Relaxed point defects in Ni7PdSi8 (P-1)

Each is one defect in a periodic cell, named by the atoms that it adds and removes. Nearby atoms may have rearranged, and its site needn't be the most stable one. Unless it was free, the lattice is the bulk crystal's, which may come from another functional.

Co in place of one Pd atom (CoNi28Pd3Si32), relaxed in r2SCAN:
64
Lattice="-4.1295 3.8364 6.7276 4.1574 -3.8354 6.72 7.0191 7.6162 -0.0012" pbc="T T T"
Si 3.706 4.813 0.843
Si 0.285 0.931 0.882
Ni 0.963 2.595 2.522
Si 3.222 2.823 2.522
Ni 4.439 6.434 2.524
Ni 5.7 8.758 2.535
Ni 2.216 4.996 2.574
Si 6.73 6.657 2.56
Si 4.773 0.422 4.146
Ni 1.3 -1.174 4.195
Si 0.305 1.007 4.205
Ni 2.56 1.218 4.191
Ni 4.827 2.669 4.187
Si 0.653 4.192 4.195
Si 8.297 4.167 4.197
Si 3.832 4.843 4.223
Ni 6.086 5.015 4.191
Si 4.167 7.969 4.224
Si 2.777 -0.418 5.817
Ni 6.36 1.171 5.848
Si 3.239 2.862 5.843
Si 2.3 7.2 5.83
Pd 5.122 -1.233 5.878
Ni 0.943 2.627 5.865
Ni 8.59 2.603 5.861
Si 6.368 3.444 5.877
Si -1.28 3.454 5.88
Ni 9.847 4.922 5.867
Ni 2.201 4.959 5.876
Co 4.472 6.414 5.876
Si 6.706 6.61 5.877
Ni 5.72 8.79 5.852
Si 3.819 4.848 7.539
Si 4.269 7.946 7.544
Si 4.912 0.412 7.631
Si 0.206 1.006 7.566
Pd 2.558 1.21 7.575
Ni -2.799 2.657 7.569
Ni 4.846 2.686 7.573
Si 0.669 4.182 7.573
Si 8.312 4.164 7.557
Ni -1.55 5.011 7.591
Ni 6.086 5.011 7.567
Ni 8.314 6.43 7.559
Ni 0.69 6.453 7.59
Pd 1.929 8.84 7.556
Si 6.395 3.446 9.247
Ni 2.228 4.976 9.249
Si 6.742 6.596 9.243
Si 2.899 -0.452 9.293
Ni 0.948 2.625 9.274
Si 3.245 2.883 9.292
Si -1.272 3.439 9.258
Ni 4.483 6.406 9.268
Si 2.273 7.22 9.304
Ni 5.708 8.773 9.265
Ni 1.333 -1.197 10.914
Si 0.323 0.933 10.868
Ni 2.608 1.184 10.896
Ni 4.868 2.645 10.915
Si 3.842 4.812 10.934
Ni 6.103 5.009 10.939
Si 3.345 2.801 12.606
Si 6.765 6.666 12.565

Co in place of one Si atom (CoNi28Pd4Si31, net moment 2 μB), relaxed in r2SCAN:
64
Lattice="-4.1295 3.8364 6.7276 4.1574 -3.8354 6.72 7.0191 7.6162 -0.0012" pbc="T T T"
Si 3.693 4.831 0.841
Si 0.256 0.96 0.895
Si 3.218 2.801 2.516
Ni 0.961 2.583 2.554
Ni 2.202 4.978 2.572
Ni 4.43 6.43 2.562
Si 6.702 6.669 2.595
Ni 5.735 8.764 2.598
Ni 1.429 -1.204 3.981
Ni 6.095 4.956 4.092
Si 4.763 0.405 4.155
Ni 2.567 1.211 4.188
Ni 4.829 2.642 4.183
Si 0.652 4.195 4.21
Si 8.296 4.171 4.169
Si 3.831 4.749 4.169
Si 4.146 8.056 4.181
Si 0.306 0.895 4.298
Si 2.614 -0.453 5.818
Ni -1.353 1.278 5.827
Si 3.233 2.842 5.842
Si 2.18 7.213 5.824
Pd 5.091 -1.219 5.885
Ni 6.348 1.202 5.852
Ni 0.93 2.628 5.863
Ni 8.582 2.617 5.862
Si -1.299 3.49 5.879
Si 6.361 3.523 5.876
Ni 2.192 4.944 5.871
Ni 9.827 4.915 5.873
Pd 4.522 6.412 5.872
Co 7.076 6.664 5.895
Si 0.188 0.882 7.462
Si 4.897 0.398 7.639
Pd 2.551 1.207 7.575
Ni -2.821 2.709 7.61
Ni 4.846 2.66 7.574
Si 0.671 4.184 7.557
Si 8.3 4.167 7.585
Si 3.812 4.758 7.588
Ni -1.562 5.035 7.575
Ni 0.679 6.455 7.577
Si 4.298 8.041 7.588
Pd 1.92 8.85 7.566
Ni 6.087 4.954 7.659
Ni 1.437 -1.221 7.777
Si -1.209 3.469 9.205
Ni 4.474 6.399 9.232
Si 6.718 6.616 9.209
Ni 5.757 8.778 9.221
Si 2.954 -0.426 9.333
Ni 0.946 2.622 9.259
Si 3.234 2.865 9.291
Si 6.39 3.412 9.275
Ni 2.21 4.956 9.25
Si 2.276 7.184 9.269
Ni 1.31 -1.139 10.875
Si 0.3 0.963 10.874
Ni 2.595 1.206 10.908
Ni 4.84 2.641 10.914
Si 3.819 4.83 10.936
Ni 6.081 5.023 10.926
Si 3.31 2.831 12.606
Si 6.763 6.674 12.567
